Relaxed surfaces of Fe3Mn2As4 (P42/m)

Miller indices refer to the conventional cell with roughly a = 9.2 Å, c = 3.5 Å. A slab's termination, or an adsorbate's site, needn't be the most stable one. Unless it was free, the lattice is the bulk crystal's, which may come from another functional.

A (121) slab (32 As, 24 Fe and 16 Mn atoms, net moment 0.2 μB), relaxed in r2SCAN:
72
Lattice="9.7519 0 0 2.3336 11.126 0 0 0 24.1784" pbc="T T F"
As 9.797 3.468 6.748
As 6.205 8.565 7.06
As 7.61 0.072 7.549
Mn 2.244 3.937 7.646
As 4.069 5.64 7.696
Fe 8.213 9.495 7.876
Mn 7.948 2.51 8.108
As 3.408 1.885 8.202
As 9.36 7.454 8.249
Mn 5.632 10.603 8.163
Fe 9.392 5.12 8.308
Fe 4.225 7.955 8.434
Fe 5.639 1.046 8.527
Fe 1.939 6.644 8.493
Mn 11.028 9.253 8.593
Fe 5.063 3.592 8.784
As 3.475 10.186 9.113
As 7.162 4.687 9.165
As 1.315 4.55 9.89
As 7.293 10.065 9.967
Fe 7.105 0.135 10.196
Mn 3.519 5.649 10.216
As 8.955 1.764 10.342
Fe 10.41 6.86 10.549
As 5.366 7.324 10.453
Mn 4.232 1.253 10.616
Fe 6.585 2.601 10.613
Fe 2.916 8.196 10.651
Mn 8.868 4.158 10.941
As 10.346 9.181 11.097
Fe 5.101 9.682 11.088
As 4.363 3.621 11.175
Mn 2.44 10.83 11.289
Fe 6.264 5.236 11.429
As 2.195 0.855 11.867
As 8.327 6.441 11.855
As 6.092 0.762 12.324
As 2.472 6.348 12.312
Fe 8.155 1.966 12.749
Mn 4.561 7.499 12.889
As 10.056 3.582 13.003
Fe 1.9 8.646 13.09
As 6.407 9.147 13.081
Mn 5.551 3.045 13.238
Fe 4.085 10.132 13.527
Fe 4.009 0.343 13.629
Fe 7.834 4.601 13.566
Mn 10.187 5.95 13.562
As 11.387 11.005 13.725
As 5.464 5.439 13.837
Mn 1.148 1.553 13.963
Fe 7.314 7.068 13.982
As 9.459 8.264 14.211
As 3.352 2.653 14.288
As 7.257 2.515 15.013
As 3.526 8.143 15.065
Fe 9.356 3.61 15.395
Mn 5.724 9.075 15.585
Fe 2.728 0.559 15.686
Fe 8.78 6.156 15.652
Fe 2.776 10.374 15.745
Fe 5.027 2.083 15.871
As 7.392 10.874 15.929
As 1.259 5.318 15.976
Mn 11.12 7.726 16.015
Mn 6.471 4.693 16.07
Fe 8.539 8.834 16.302
As 0.598 1.563 16.482
Mn 2.423 3.265 16.533
As 6.809 7.13 16.629
As 10.547 9.764 17.118
As 4.622 3.734 17.431

A (111) slab (32 As, 24 Fe and 16 Mn atoms, net moment 0.4 μB), relaxed in r2SCAN with the first 27 atoms held:
72
Lattice="9.7519 0 0 1.1668 9.6818 0 0 0 26.0037" pbc="T T F"
Mn 6.976 4.599 10.982
Mn 1.434 6.266 11.299
As 8.057 9.678 11.258
As 6.014 6.802 11.369
As 5.083 3.049 11.609
As 3.052 0.221 11.741
Fe 9.711 3.58 11.697
Fe 4.133 5.252 12.001
Fe 7.418 2.254 12.246
Fe 2.119 8.939 12.49
Fe 5.125 0.929 12.794
As 2.033 4.287 12.75
As 9.753 1.46 12.882
As 9.989 7.388 13.122
As 7.947 4.512 13.233
Mn 4.817 7.925 13.192
Mn 9.028 9.592 13.509
Fe 2.542 6.578 13.741
Mn 5.809 3.564 13.973
As 6.89 8.644 14.249
Mn 10.019 5.231 14.29
As 4.847 5.768 14.36
As 3.917 2.014 14.601
Fe 8.545 2.546 14.688
As 3.052 8.868 14.732
Fe 2.966 4.217 14.992
Fe 6.251 1.22 15.237
As 10.309 5.767 7.05
As 6.473 7.327 7.089
As 2.678 9.256 7.191
Mn 0.606 1.889 7.662
As 8.03 1.307 8.085
Mn 8.068 5.765 8.062
Mn 2.349 7.068 8.221
Fe 4.761 8.537 8.176
Mn 7.643 9.114 8.353
As 6.334 4.051 8.597
As 4.335 1.056 8.658
Fe 1.029 4.576 8.961
Fe 5.32 6.261 9.067
Fe 8.601 3.286 9.401
Fe 2.096 0.224 9.543
As 3.206 5.267 9.724
Fe 6.283 1.964 9.816
As 1.284 2.453 9.973
As 1.376 8.418 10.113
As 9.086 5.634 10.303
Mn 9.026 0.944 10.439
Mn 5.94 8.998 10.376
Fe 3.678 7.586 10.755
Fe 0.968 7.874 15.503
Fe 5.174 9.552 15.642
As 0.886 3.205 15.708
As 8.646 0.419 15.868
As 8.718 6.333 16.078
Mn 3.702 6.901 16.217
As 6.785 3.505 16.28
Mn 7.864 8.567 16.462
Fe 1.385 5.633 16.633
Mn 4.558 2.647 16.975
Mn 8.898 4.215 17.312
As 5.681 7.809 17.365
As 3.502 4.774 17.469
Fe 7.513 1.594 17.58
Fe 3.787 9.41 17.576
As 2.002 7.807 17.826
Fe 5.205 0.347 17.924
Fe 1.777 3.028 17.898
Fe 9.562 7.182 18.091
As 9.444 2.392 18.812
As 8.451 9.234 18.816
As 3.329 1.534 18.918

A (221) slab (40 As, 30 Fe and 20 Mn atoms, net moment 0.7 μB), relaxed in r2SCAN with the first 34 atoms held:
90
Lattice="11.3681 0 0 4.0036 10.6398 0 0 0 25.7796" pbc="T T F"
As 12.072 7.019 10.843
Fe 9.832 2.227 10.953
Fe 14.186 8.375 11.024
As 5.12 9.152 11.022
As 8.913 8.475 11.436
Mn 11.247 9.229 11.448
Mn 11.598 4.703 11.499
As 13.371 10.582 11.635
Fe 2.681 5.79 11.81
As 3.36 0.998 11.984
Mn 5.133 6.878 12.12
Mn 5.483 2.352 12.171
As 7.818 3.105 12.183
As 11.611 2.429 12.597
Fe 2.544 3.205 12.595
Fe 6.899 9.353 12.667
As 4.659 4.562 12.776
Fe 9.366 10.417 12.977
As 10.07 5.633 13.178
Fe 7.83 0.842 13.287
Fe 12.185 6.99 13.359
As 3.118 7.766 13.357
Mn 9.596 3.317 13.834
As 6.911 7.09 13.771
Mn 9.246 7.843 13.783
As 11.369 9.197 13.97
Fe 12.048 4.405 14.144
As 5.361 10.252 14.319
Mn 3.482 0.966 14.506
As 5.816 1.72 14.518
Mn 3.131 5.492 14.455
As 9.609 1.043 14.932
Fe 11.911 1.82 14.93
Fe 4.897 7.968 15.001
As 7.671 7.469 7.085
As 7.476 3.644 7.227
As 11.628 5.51 7.425
Fe 5.248 7.704 7.43
Mn 9.179 5.483 7.644
Mn 9.004 9.417 7.713
As 4.131 5.369 7.814
Fe 6.431 5.66 8.155
As 14.227 8.333 8.25
Fe 7.064 1.542 8.284
Fe 9.227 2.553 8.616
As 7.095 10.607 8.619
As 11.34 1.39 8.8
Fe 4.771 9.765 8.815
Fe 11.641 3.707 8.875
Mn 13.459 6.08 9.012
As 11.007 9.85 8.988
Mn 13.373 10.544 9.065
As 5.282 2.401 9.622
Fe 4.565 7.085 9.647
Mn 7.083 8.279 9.568
Mn 7.379 3.772 9.869
As 9.735 4.614 9.955
As 2.228 3.81 10.233
Fe 4.521 4.649 10.216
Fe 4.896 0.104 10.325
As 6.676 5.984 10.503
Fe 7.404 1.179 10.645
As 2.636 3.167 15.15
Fe 7.346 9.02 15.297
As 8.095 4.214 15.492
Fe 9.87 10.097 15.649
Fe 10.227 5.543 15.731
As 12.517 6.389 15.722
As 5.034 5.606 15.951
Mn 7.381 6.431 16.077
As 9.475 7.787 16.319
Mn 7.586 1.949 16.351
Fe 10.157 3.081 16.408
As 3.761 0.352 16.945
Mn 5.405 10.286 16.885
Mn 12.636 4.149 16.964
Fe 10.018 0.41 17.115
Fe 3.123 6.481 17.068
As 3.419 8.81 17.05
Fe 5.54 7.663 17.324
As 11.692 10.295 17.339
As 11.924 1.855 17.568
Fe 7.708 8.67 17.659
Fe 8.274 4.478 17.865
As 10.572 4.846 18.077
Mn 5.737 0.715 18.274
Mn 5.428 4.901 18.328
As 3.017 4.751 18.587
As 6.765 2.85 18.655
As 7.284 6.562 18.701

A (301) slab (40 As, 30 Fe and 20 Mn atoms), relaxed in r2SCAN:
90
Lattice="9.1499 0 0 0 13.6428 0 0 0 24.2095" pbc="T T F"
As 8.485 10.893 6.519
As 2.515 8.11 6.812
As 6.97 1.176 6.856
As 4.002 3.732 6.965
Mn 7.955 3.309 7.342
Mn 2.76 5.767 7.362
Fe 7.366 12.637 7.545
Fe 3.63 9.997 7.608
Mn 6.624 9.682 7.694
As 2.433 0.447 7.838
As 6.933 7.175 7.795
Mn 1.078 12.007 7.767
Fe 0.026 1.009 7.909
As 0.578 4.884 7.859
As 5.172 11.771 7.898
Fe 1.919 2.84 7.987
Fe 5.515 5.181 8.001
Fe 4.614 7.783 7.971
Fe 7.307 1.284 9.424
As 6.555 3.579 9.434
As 2.035 10.443 9.385
Mn 7.972 5.686 9.46
Mn 2.613 8.066 9.476
Fe 3.457 12.502 9.467
As 3.953 5.928 9.594
As 8.597 12.799 9.552
Fe 0.002 3.188 9.78
Fe 4.584 9.941 9.813
Mn 1.237 0.778 10.107
Fe 5.679 7.61 10.131
As 5.046 0.55 10.249
Fe 1.654 5.169 10.203
As 7.084 9.651 10.224
Mn 6.317 12.025 10.153
As 2.583 2.891 10.29
As 0.445 7.349 10.255
As 8.602 1.549 11.633
Fe 7.389 3.726 11.737
As 6.715 6.035 11.677
As 3.961 8.317 11.685
As 2.193 12.885 11.688
Mn 2.756 10.519 11.786
Mn 8.02 8.167 11.907
Fe 3.525 1.388 11.968
Fe 0 5.689 12.105
Fe 4.575 12.51 12.105
Fe 5.625 9.99 12.241
Mn 1.13 3.211 12.302
Mn 6.394 0.859 12.423
As 5.189 3.061 12.525
As 2.435 5.343 12.533
Fe 1.761 7.652 12.473
As 6.957 12.136 12.522
As 0.548 9.828 12.577
As 6.567 8.487 13.919
As 2.066 1.727 13.985
As 8.705 4.029 13.954
Fe 7.496 6.209 14.007
As 4.104 10.828 13.961
Fe 3.471 3.768 14.078
Mn 7.912 10.6 14.102
Mn 2.833 12.995 14.056
Fe 4.566 1.437 14.397
Fe 9.148 8.19 14.429
As 5.197 5.45 14.616
Mn 6.536 3.311 14.734
Mn 1.178 5.692 14.75
As 0.552 12.222 14.657
Fe 5.693 12.518 14.743
As 7.115 0.935 14.825
As 2.595 7.799 14.776
Fe 1.843 10.094 14.786
Fe 4.536 3.595 16.239
Fe 3.635 6.197 16.209
Fe 7.231 8.538 16.222
Fe 9.124 10.369 16.301
As 3.977 13.249 16.311
As 2.217 4.203 16.414
As 8.572 6.494 16.351
As 6.717 10.931 16.371
Mn 8.072 13.014 16.443
Mn 2.526 1.696 16.516
Fe 5.52 1.381 16.601
Fe 1.784 12.384 16.664
Mn 6.39 5.61 16.847
Mn 1.195 8.069 16.867
As 5.148 7.646 17.245
As 6.635 3.268 17.398
As 2.18 10.202 17.354
As 0.665 0.484 17.691

A (201) slab (32 As, 24 Fe and 16 Mn atoms, net moment 2.1 μB), relaxed in r2SCAN with the first 29 atoms held:
72
Lattice="9.1499 0 0 0 11.3681 0 0 0 25.6921" pbc="T T F"
Mn 6.378 5.885 10.84
Fe 7.328 8.824 10.768
Mn 1.094 8.237 11.201
As 6.661 11.126 11.166
As 5.118 8.008 11.369
Fe 0 10.689 11.489
As 4.032 2.001 11.608
Mn 8.056 1.772 11.776
As 2.489 10.252 11.811
Mn 2.772 4.124 12.138
Fe 1.822 1.185 12.209
As 2.118 6.459 12.512
Fe 5.648 3.538 12.57
As 0.563 3.299 12.746
Fe 4.575 6.005 12.846
As 8.587 8.711 12.946
Fe 3.501 8.473 13.122
As 7.032 5.552 13.18
Fe 7.328 10.825 13.483
Mn 6.378 7.886 13.555
As 6.661 1.759 13.881
Mn 1.094 10.239 13.916
As 5.118 10.01 14.084
Fe 0 1.322 14.204
As 4.032 4.002 14.323
As 2.489 0.885 14.526
Mn 8.056 3.774 14.491
Fe 1.822 3.187 14.924
Mn 2.772 6.126 14.853
As 8.522 5.419 7.075
As 6.978 1.668 7.607
As 3.145 0.257 7.823
Fe 4.66 2.204 7.929
Mn 6.73 4.109 8.121
As 6.81 9.204 8.23
Fe 5.419 11.189 8.307
Fe 7.292 6.922 8.353
Mn 1.094 6.265 8.531
As 5.098 5.953 8.626
As 2.376 8.326 8.97
Mn 8.041 11.258 8.965
Fe 9.087 8.843 9.073
Mn 2.712 2.06 9.506
Fe 1.745 10.625 9.522
As 2.274 4.455 9.706
Fe 5.814 1.672 9.946
Fe 4.657 3.865 9.927
As 0.518 1.336 10.02
Fe 3.464 6.545 10.35
As 8.589 6.691 10.346
As 7.137 3.607 10.53
As 2.153 8.492 15.206
As 0.557 5.334 15.317
Fe 5.71 5.422 15.335
Fe 4.543 7.944 15.478
As 8.586 10.639 15.678
As 6.907 7.51 15.959
Fe 3.598 10.553 16.043
Fe 7.424 1.387 16.104
Mn 6.359 9.849 16.23
Fe 0.054 3.185 16.605
Mn 1.07 0.731 16.707
As 6.789 3.667 16.73
As 4.067 6.06 17.035
As 5.48 0.542 17.184
Mn 8.087 5.738 17.163
Fe 1.85 5.105 17.306
As 2.262 2.827 17.516
Mn 2.464 7.882 17.553
Fe 3.367 0.83 17.939
As 2.057 10.272 18.013
As 0.663 6.595 18.623

A (101) slab (32 As, 24 Fe and 16 Mn atoms, net moment 0.9 μB), relaxed in r2SCAN with the first 26 atoms held:
72
Lattice="9.1499 0 0 0 9.7519 0 0 0 26.9469" pbc="T T F"
As 8.587 4.905 11.35
As 4.032 9.75 11.361
Fe 3.501 4.627 11.452
Mn 8.056 9.484 11.459
Mn 6.378 3.943 11.704
Fe 1.822 8.8 11.711
Mn 2.772 1.891 12.461
Fe 7.328 6.786 12.454
Fe 5.648 1.207 12.713
Mn 1.094 6.102 12.706
As 0.563 0.929 12.815
As 5.118 5.835 12.804
As 2.118 4.029 13.47
As 6.661 8.886 13.477
Fe 4.575 3.5 13.665
Fe 0 8.376 13.665
As 7.032 2.972 13.86
As 2.489 7.867 13.853
As 4.032 1.165 14.526
As 8.587 6.071 14.514
Mn 8.056 0.899 14.624
Fe 3.501 5.794 14.617
Fe 1.822 0.215 14.876
Mn 6.378 5.11 14.869
Mn 2.772 3.058 15.625
Fe 7.328 7.952 15.619
As 2.367 2.015 7.216
As 6.798 0.896 7.433
As 2.394 5.734 7.554
Fe 4.529 1.363 7.838
Fe 0.131 6.362 7.888
As 8.566 4.158 8.002
As 4.029 8.858 8.126
Mn 7.859 8.515 8.268
Fe 3.429 3.652 8.51
Mn 6.528 3.007 8.601
Fe 1.925 7.782 8.754
Mn 2.671 0.767 9.324
Fe 7.376 5.746 9.395
Fe 5.682 0.154 9.625
As 5.164 4.803 9.609
Mn 1.153 4.954 9.616
As 0.54 9.581 9.605
As 2.03 2.876 10.336
As 6.603 7.77 10.321
Fe 4.565 2.376 10.48
Fe 0.032 7.234 10.491
As 7.083 1.828 10.739
As 2.585 6.715 10.74
As 0.546 2.163 15.836
Fe 5.623 2.418 15.87
As 5.129 7 15.925
Mn 1.053 7.248 15.925
As 6.53 0.295 16.553
Fe 9.073 9.498 16.563
As 2.106 5.227 16.713
Fe 4.599 4.609 16.819
As 7.17 4.15 17.012
As 2.349 8.965 17.154
Mn 8.091 1.931 17.629
Fe 1.741 1.369 17.73
As 4.01 2.181 17.746
Fe 3.572 6.926 17.694
As 8.597 7.386 17.885
Mn 6.366 6.228 18.081
Fe 7.01 9.041 18.62
Fe 5.824 3.331 18.743
Mn 2.461 3.862 18.708
Mn 0.361 9.565 19.134
As 5.014 7.929 19.247
As 0.529 2.304 19.603
As 7.195 1.362 19.844

A (131) slab (40 As, 30 Fe and 20 Mn atoms, net moment 0.1 μB), relaxed in r2SCAN with the first 36 atoms held:
90
Lattice="9.7519 0 0 3.5004 13.1861 0 0 0 24.7288" pbc="T T F"
As 7.283 4.106 10.452
As 11.265 6.974 10.542
Mn 11.234 9.426 10.604
Fe 9.384 5.305 10.683
Fe 8.96 7.976 10.726
Mn 6.685 6.527 10.848
Fe 8.536 10.648 10.77
As 6.655 8.979 10.91
As 10.636 11.847 11
As 4.722 11.866 11.532
As 5.252 1.526 11.618
Fe 5.21 3.953 11.712
Fe 2.917 2.523 11.824
Mn 6.86 13.046 11.762
Fe 0.624 1.092 11.937
Mn 2.474 5.186 11.887
As 10.334 3.519 12.031
As 4.612 6.366 12.117
As 8.45 6.385 12.649
As 2.68 9.253 12.738
Mn 12.401 11.705 12.8
Fe 10.55 7.584 12.879
Fe 10.126 10.255 12.923
Mn 7.852 8.806 13.045
Fe 9.703 12.927 12.966
As 7.822 11.258 13.107
As 8.302 0.94 13.196
As 2.388 0.959 13.729
As 6.419 3.805 13.814
Fe 6.377 6.232 13.908
Mn 4.526 2.139 13.958
Fe 4.084 4.802 14.021
Fe 1.791 3.371 14.133
Mn 3.641 7.465 14.083
As 1.749 5.798 14.227
As 5.779 8.645 14.313
As 2.353 8.044 6.623
As 6.397 10.243 7.106
As 11.753 12.226 7.298
Mn 4.6 8.554 7.407
Mn 0.231 0.755 7.528
As 2.473 1.811 7.607
Fe 6.241 12.596 7.617
Fe 4.216 11.335 7.74
Fe 11.688 9.949 7.855
As 6.208 2.023 8.041
As 9.996 4.757 8.135
Mn 10.308 7.272 8.193
As 5.742 6.662 8.412
Fe 8.235 3.092 8.599
Mn 5.529 4.255 8.642
Fe 7.402 8.459 8.604
Fe 7.989 5.922 8.795
As 9.492 9.607 8.76
Fe 4.19 1.726 9.4
Mn 1.263 2.97 9.535
As 3.641 9.64 9.479
As 7.722 12.488 9.454
Mn 5.834 10.799 9.604
Fe 1.752 0.294 9.676
Fe 12.695 12.045 9.703
As 9.121 1.267 9.855
As 3.438 4.079 9.881
As 9.648 8.628 14.863
As 3.879 11.507 14.937
Mn 0.385 0.786 15.015
Fe 11.231 12.478 15.043
Fe 7.278 1.958 15.13
As 9.402 3.226 15.219
Fe 11.766 9.833 15.174
As 5.375 0.292 15.304
Mn 8.892 10.999 15.393
Fe 7.492 8.418 15.892
As 3.578 3.219 15.99
Fe 5.152 6.846 15.952
Mn 5.758 4.307 16.267
Fe 2.874 5.533 16.302
As 7.454 6.126 16.335
Mn 4.793 9.701 16.338
As 3.029 7.956 16.553
Fe 8.809 1.555 16.99
Mn 1.425 2.951 17.016
As 7.035 10.415 16.952
Fe 12.697 12.336 16.999
As 10.748 10.936 17.145
Fe 8.574 4.219 17.179
Mn 6.686 0.162 17.388
As 1.212 0.618 17.54
As 6.764 2.614 17.734
As 10.646 5.163 17.769
